Relaxed surfaces of MgSiAl2P4 (Pmc21)

Miller indices refer to the conventional cell with roughly a = 7.9 Å, b = 6.6 Å, c = 12.7 Å. A slab's termination, or an adsorbate's site, needn't be the most stable one. Unless it was free, the lattice is the bulk crystal's, which may come from another functional.

A (100) slab (16 Al, 8 Mg, 32 P and 8 Si atoms), relaxed in r2SCAN+rVV10 with the first 32 atoms held:
64
Lattice="6.6149 0 0 0 12.6645 0 0 0 28.2446" pbc="T T F"
P 5.59 2.393 11.087
P 1.025 8.726 11.087
Al 3.359 3.162 11.231
Al 3.255 9.494 11.231
Al 5.619 0.013 11.251
Al 0.996 6.345 11.251
P 3.215 5.518 11.398
P 3.4 11.851 11.398
P 2.461 2.237 13.214
Mg 0.092 3.153 13.214
P 6.435 5.682 13.214
Si 4.265 6.316 13.214
P 4.154 8.57 13.214
Mg 6.523 9.485 13.214
P 0.18 12.014 13.214
Si 2.35 12.648 13.214
P 3.215 5.518 15.03
P 3.4 11.851 15.03
Al 5.619 0.013 15.178
Al 3.359 3.162 15.197
Al 0.996 6.345 15.178
Al 3.255 9.494 15.197
P 5.59 2.393 15.341
P 1.025 8.726 15.341
P 2.184 2.497 17.149
Si 0.047 3.179 17.149
P 0.04 5.431 17.149
Mg 4.317 6.322 17.149
P 4.431 8.829 17.149
Si 6.568 9.511 17.149
P 6.575 11.763 17.149
Mg 2.298 12.654 17.149
P 3.33 5.614 6.885
P 3.285 11.946 6.885
P 5.616 2.423 7.363
P 0.998 8.755 7.363
Al 3.542 3.509 7.7
Al 3.072 9.841 7.7
Al 5.188 0.142 7.766
Al 1.427 6.475 7.766
Si 0.018 3.153 9.236
Mg 4.279 6.303 9.161
Si 6.597 9.485 9.236
Mg 2.336 12.635 9.161
P 2.167 2.475 9.286
P 0.005 5.421 9.297
P 4.448 8.807 9.286
P 6.61 11.753 9.297
P 5.591 2.387 18.955
P 1.023 8.719 18.955
Al 3.36 3.115 19.129
Al 3.255 9.447 19.129
Al 5.644 0.014 19.161
Al 0.971 6.346 19.161
P 3.2 5.492 19.312
P 3.415 11.825 19.312
Si 1.988 0.251 20.589
Si 4.627 6.583 20.589
Mg 0.238 3.33 20.894
Mg 6.377 9.663 20.894
P 2.5 2.262 21.147
P 4.114 8.595 21.147
P 6.546 5.817 21.228
P 0.069 12.15 21.228

A (230) slab (48 Al, 24 Mg, 96 P and 24 Si atoms), relaxed in r2SCAN+rVV10:
192
Lattice="12.6645 0 0 0 27.0651 0 0 0 24.3852" pbc="T T F"
P 7.181 0.117 6.972
P 6.925 20.237 7.03
P 0.719 0.404 7.126
P 4.128 2.164 7.072
P 1.008 6.848 7.082
P 4.006 22.963 7.057
P 10.061 24.681 7.135
P 10.343 4.813 7.157
P 7.15 13.293 7.197
P 3.819 16.005 7.229
P 7.181 6.648 7.264
P 3.958 8.962 7.308
P 0.756 13.689 7.343
P 10.272 17.966 7.407
P 0.527 20.584 7.377
Mg 3.033 20.717 7.509
P 10.521 11.454 7.568
Mg 6.236 15.589 7.613
Al 2.909 0.29 7.71
Mg 9.319 20.276 7.685
Al 6.059 22.223 7.718
Mg 12.445 25.179 7.662
Si 6.143 1.817 7.764
Al 3.033 13.954 7.834
Al 9.311 26.699 7.797
Si 9.3 6.538 7.873
Si 3.011 7.066 7.861
Al 6.202 8.672 7.907
Al 9.323 13.451 7.901
Al 12.535 5.013 7.962
Al 12.422 18.501 7.967
Si 12.583 11.854 8.104
Mg 6.352 25.903 9.047
Mg 3.199 3.303 9.119
P 4.142 12.337 9.069
Si 6.413 12.461 9.116
Al 6.393 19.28 9.075
Al 3.265 23.634 9.135
Al 0.066 1.063 9.238
P 7.03 3.279 9.22
Mg 9.58 3.424 9.213
Al 6.357 5.548 9.22
Mg 0.078 7.989 9.19
P 7.191 10.298 9.194
Si 3.254 16.975 9.168
P 3.986 19.098 9.236
Al 9.583 23.78 9.229
P 3.981 5.704 9.265
P 10.207 7.925 9.306
Al 3.25 10.184 9.263
P 10.312 14.944 9.325
P 0.978 16.968 9.255
P 7.276 17.046 9.323
Si 9.531 17.082 9.282
Si 0.051 21.52 9.338
P 7.204 23.564 9.342
P 3.872 25.959 9.343
P 10.333 1.04 9.41
Al 9.55 10.215 9.356
P 0.889 10.366 9.38
Al 0.008 14.823 9.351
P 0.873 23.633 9.38
P 0.671 3.435 9.487
P 10.463 21.609 9.542
P 3.998 15.938 11.041
P 4.142 22.427 11.017
P 7.012 13.463 11.061
Al 6.383 15.798 11.147
P 7.189 20.383 11.076
Si 6.402 22.481 11.139
P 3.976 2.075 11.219
Al 6.362 2.168 11.233
P 7.19 6.572 11.198
P 3.86 9.02 11.249
Mg 3.26 13.536 11.224
P 10.209 18.036 11.215
Al 3.222 20.238 11.175
P 0.862 20.499 11.2
P 10.33 24.978 11.193
P 0.949 27.014 11.165
Si 3.197 27.015 11.194
P 7.279 27.049 11.179
Si 9.542 0.005 11.255
P 0.812 6.682 11.28
Al 3.18 6.751 11.266
Al 9.551 6.784 11.33
Mg 6.383 8.989 11.251
P 0.705 13.639 11.321
Mg 0.064 18.099 11.347
Al 9.548 20.318 11.299
Al 0.056 24.795 11.284
Si 0.051 4.557 11.357
P 10.448 4.597 11.35
P 10.324 11.181 11.362
Al 0.041 11.369 11.419
Mg 9.537 13.611 11.355
P 4.116 5.503 13.035
Si 6.384 5.542 13.028
Mg 6.397 19.066 13.038
Mg 3.205 23.553 13.031
Al 6.373 25.796 12.967
P 3.992 25.984 13.024
Mg 0.051 1.11 13.134
P 10.192 1.079 13.136
Al 3.219 3.315 13.055
Al 9.512 3.348 13.119
P 7.144 3.417 13.105
Si 3.21 10.095 13.13
Al 6.388 12.369 13.101
Al 3.216 16.847 13.086
P 7.037 23.526 13.064
P 0.857 3.528 13.187
Al 0.03 7.932 13.152
P 10.308 8.024 13.166
P 0.947 10.116 13.206
Si 9.53 10.15 13.191
P 7.281 10.151 13.22
P 3.998 12.186 13.193
Si 0.069 14.683 13.246
P 7.195 16.666 13.186
Al 9.554 16.927 13.21
P 3.876 19.129 13.171
Al 0.051 21.366 13.238
Mg 9.592 23.629 13.161
P 0.857 16.782 13.31
P 10.33 21.227 13.344
P 0.68 23.702 13.324
P 10.474 14.738 13.368
P 4.131 15.556 14.843
P 7.004 6.664 14.898
P 4 9.059 14.975
P 10.204 11.206 15.042
P 7.205 13.532 15.005
P 0.871 13.601 15.043
Si 6.383 15.645 15.048
Al 6.341 22.342 15.035
P 7.221 26.798 15.005
Al 3.218 26.95 15.029
P 3.875 2.174 15.08
P 10.313 4.395 15.12
Al 6.399 9.036 15.147
P 10.319 18.067 15.15
P 0.944 20.118 15.062
Si 3.199 20.082 15.103
P 7.311 20.196 15.13
P 3.98 22.221 15.06
Al 9.583 26.981 15.123
Mg 6.41 2.111 15.195
Al 0.024 4.551 15.165
Mg 3.248 6.675 15.172
P 0.697 6.82 15.165
Al 3.251 13.384 15.156
Al 9.597 13.531 15.25
Si 9.587 20.19 15.217
P 0.858 26.867 15.191
Mg 9.532 6.797 15.266
Mg 0.02 11.262 15.339
Al 0.061 17.885 15.311
Si 0.081 24.703 15.269
P 10.474 24.827 15.316
Si 6.251 25.311 16.282
Al 6.203 5.086 16.424
Al 6.09 18.663 16.418
Al 12.534 1.428 16.478
Si 9.343 3.033 16.525
Si 2.968 3.561 16.512
Al 2.991 23.714 16.484
Si 12.475 8.282 16.621
Al 2.979 10.465 16.589
Al 9.365 23.21 16.552
Al 9.241 9.81 16.675
Mg 6.112 11.986 16.723
Al 12.392 14.942 16.667
Mg 2.987 16.889 16.7
Mg 12.569 21.576 16.772
P 4.188 25.711 16.818
Mg 9.365 16.447 16.876
P 6.859 16.58 17.009
P 3.94 19.199 16.978
P 7.089 23.475 17.042
P 10.291 1.138 17.077
P 0.849 3.452 17.121
P 4.011 5.287 17.229
P 10.151 21.159 17.156
P 0.818 23.871 17.188
P 7.341 3.252 17.303
P 10.461 7.936 17.314
P 7.052 9.696 17.259
P 3.729 12.483 17.251
P 10.338 14.202 17.328
P 0.849 9.983 17.413
P 0.592 16.928 17.355

A (100) slab (16 Al, 8 Mg, 32 P and 8 Si atoms), relaxed in r2SCAN+rVV10 with the first 32 atoms held:
64
Lattice="6.6149 0 0 0 12.6645 0 0 0 28.2525" pbc="T T F"
P 2.461 2.237 11.095
Mg 0.092 3.153 11.095
P 6.435 5.682 11.095
Si 4.265 6.316 11.095
P 4.154 8.57 11.095
Mg 6.523 9.485 11.095
P 0.18 12.014 11.095
Si 2.35 12.648 11.095
P 3.215 5.518 12.911
P 3.4 11.851 12.911
Al 5.619 0.013 13.059
Al 3.359 3.162 13.078
Al 0.996 6.345 13.059
Al 3.255 9.494 13.078
P 5.59 2.393 13.222
P 1.025 8.726 13.222
P 2.184 2.497 15.03
Si 0.047 3.179 15.03
P 0.04 5.431 15.03
Mg 4.317 6.322 15.03
P 4.431 8.829 15.03
Si 6.568 9.511 15.03
P 6.575 11.763 15.03
Mg 2.298 12.654 15.03
P 5.59 2.393 16.839
P 1.025 8.726 16.839
Al 5.619 0.013 17.002
Al 3.359 3.162 16.982
Al 0.996 6.345 17.002
Al 3.255 9.494 16.982
P 3.215 5.518 17.149
P 3.4 11.851 17.149
P 2.303 2.568 7.034
P 0.225 5.501 7.013
P 4.312 8.9 7.034
P 6.39 11.833 7.013
Mg 2.009 0.137 7.481
Mg 4.606 6.469 7.481
Si 0.419 3.438 7.617
Si 6.196 9.771 7.617
P 5.577 2.389 8.893
P 1.038 8.721 8.893
Al 3.329 3.159 9.071
Al 0.959 6.327 9.091
Al 3.286 9.491 9.071
Al 5.656 12.659 9.091
P 3.191 5.52 9.296
P 3.424 11.852 9.296
P 2.385 2.238 18.934
P 4.23 8.57 18.934
P 6.454 5.642 18.955
Si 4.27 6.301 19.001
P 0.16 11.974 18.955
Si 2.345 12.633 19.001
Mg 0.016 3.09 19.1
Mg 6.599 9.422 19.1
Al 5.268 0.304 20.477
Al 3.719 3.275 20.541
Al 1.347 6.637 20.477
Al 2.896 9.607 20.541
P 3.398 5.58 20.933
P 3.217 11.912 20.933
P 5.632 2.374 21.327
P 0.983 8.707 21.327

A (110) slab (24 Al, 12 Mg, 48 P and 12 Si atoms), relaxed in r2SCAN+rVV10:
96
Lattice="10.2811 0 0 0 12.6645 0 0 0 29.3705" pbc="T T F"
P 7.095 0.403 7.171
Mg 7.194 10.541 7.276
P 9.641 10.232 7.565
P 1.323 3.732 7.746
Al 9.134 12.457 8.082
Mg 1.711 6.103 8.231
P 3.966 7.109 8.194
P 3.649 0.68 8.306
Al 3.281 2.927 8.653
Si 5.724 0.063 8.903
P 8.179 3.87 9.011
Al 3.603 9.228 8.961
P 5.556 10.44 9.117
Si 0.019 3.233 9.478
Al 8.273 6.069 9.635
P 10.272 7.249 9.64
Si 10.131 9.52 9.592
P 0.062 0.961 9.663
Al 2.205 0.009 10.049
P 1.913 10.297 10.065
P 4.615 4.079 10.183
Si 4.477 6.344 10.225
P 6.544 7.144 10.716
Al 6.739 3.171 10.763
P 6.455 0.835 10.881
Al 6.623 9.504 10.998
P 8.85 10.177 11.32
Mg 8.789 0.043 11.436
P 0.713 3.963 11.521
Al 0.883 6.336 11.681
P 3.152 6.994 11.968
Mg 3.073 3.204 12.067
P 2.899 0.663 12.262
Mg 2.91 9.525 12.285
Al 5.149 0.013 12.661
P 5.269 10.286 12.778
P 7.436 3.857 12.951
Mg 7.476 6.365 12.963
Al 9.686 3.208 13.333
P 9.821 7.17 13.454
Al 9.599 9.526 13.474
P 9.718 0.853 13.624
Si 1.506 0.046 13.939
P 1.404 10.461 14.077
Al 3.873 6.343 14.15
P 3.997 3.964 14.28
P 6.07 0.935 14.644
Si 6.078 3.185 14.606
P 5.98 7.267 14.726
Si 5.972 9.517 14.765
P 8.053 10.297 15.091
Al 8.177 0.011 15.22
P 0.365 4.129 15.293
Si 0.263 6.378 15.432
P 2.332 7.185 15.746
P 2.229 0.838 15.917
Al 2.451 3.193 15.896
Al 2.364 9.54 16.037
Mg 4.574 0.033 16.408
P 4.614 10.19 16.419
P 6.781 3.954 16.593
Al 6.901 6.345 16.709
Mg 9.14 3.193 17.086
P 9.151 6.996 17.108
Mg 8.977 9.537 17.303
P 8.898 0.662 17.402
Al 0.886 0.003 17.689
P 1.056 10.295 17.849
Mg 3.261 6.376 17.934
P 3.2 3.845 18.05
Al 5.427 3.171 18.372
P 5.595 7.167 18.489
Al 5.311 9.503 18.608
P 5.506 0.812 18.655
Si 7.573 0.012 19.145
P 7.435 10.411 19.188
P 10.137 3.965 19.306
Al 9.845 6.341 19.321
P 1.778 0.916 19.73
P 1.707 7.293 19.707
Al 3.777 12.401 19.736
Si 1.919 3.188 19.779
Si 1.75 9.565 19.892
P 6.494 4.108 20.253
Al 8.447 2.896 20.41
P 3.871 10.202 20.359
Si 6.326 6.395 20.467
Al 8.769 9.259 20.717
P 8.401 7.013 21.065
Mg 0.058 12.435 21.139
P 8.084 0.777 21.177
Al 2.916 6.124 21.289
P 0.446 10.064 21.625
P 2.409 3.899 21.806
Mg 4.856 4.209 22.094
P 4.955 6.735 22.199

A (010) slab (16 Al, 8 Mg, 32 P and 8 Si atoms), relaxed in r2SCAN+rVV10 with the first 27 atoms held:
64
Lattice="7.8704 0 0 0 12.6645 0 0 0 26.3912" pbc="T T F"
Al 1.972 12.651 10.595
Al 5.899 12.651 10.595
P 3.935 6.983 11.412
Si 0 3.153 11.544
Mg 3.935 3.179 11.499
P 0 0.902 11.551
P 0 7.234 11.631
Si 0 9.486 11.638
Mg 3.935 9.512 11.684
P 3.935 0.65 11.771
P 1.808 3.939 12.616
P 6.062 3.939 12.616
Al 1.972 6.319 12.587
Al 5.899 6.319 12.587
P 0 10.168 13.775
Mg 0 0.011 13.889
Si 3.935 0.016 13.942
P 3.935 10.427 14.053
Al 1.952 3.17 14.847
Al 5.918 3.17 14.847
P 2.119 7.146 14.806
P 5.751 7.146 14.806
P 2.119 0.814 14.991
P 5.751 0.814 14.991
Al 1.952 9.502 14.951
Al 5.918 9.502 14.951
P 3.935 4.095 15.745
P 0 9.837 6.815
P 3.935 10.342 7.527
Mg 0 12.029 7.696
Si 3.935 12.393 7.898
P 2.14 7.043 8.016
P 5.73 7.043 8.016
Al 1.791 9.336 8.217
Al 6.079 9.336 8.217
P 2.038 0.788 8.297
P 5.833 0.788 8.297
Al 2.022 3.05 8.723
Al 5.848 3.05 8.723
P 3.935 4.211 9.08
Mg 0 6.574 9.182
Si 3.935 6.578 9.171
P 0 3.962 9.414
P 1.803 10.265 10.515
P 6.067 10.265 10.515
Mg 0 6.269 15.851
Si 3.935 6.352 15.851
P 0 3.776 16.043
P 1.777 10.284 17.175
P 6.094 10.284 17.175
Al 1.935 0.079 17.259
Al 5.936 0.079 17.259
Si 0 9.187 17.657
P 3.935 7.169 18.037
Mg 3.935 2.79 18.216
Si 0 3.066 18.227
Mg 3.935 10.117 18.333
P 0 0.822 18.373
P 0 7.135 18.404
P 3.935 0.13 18.501
Al 2.035 5.877 18.585
Al 5.836 5.877 18.585
P 1.849 3.766 19.29
P 6.021 3.766 19.29
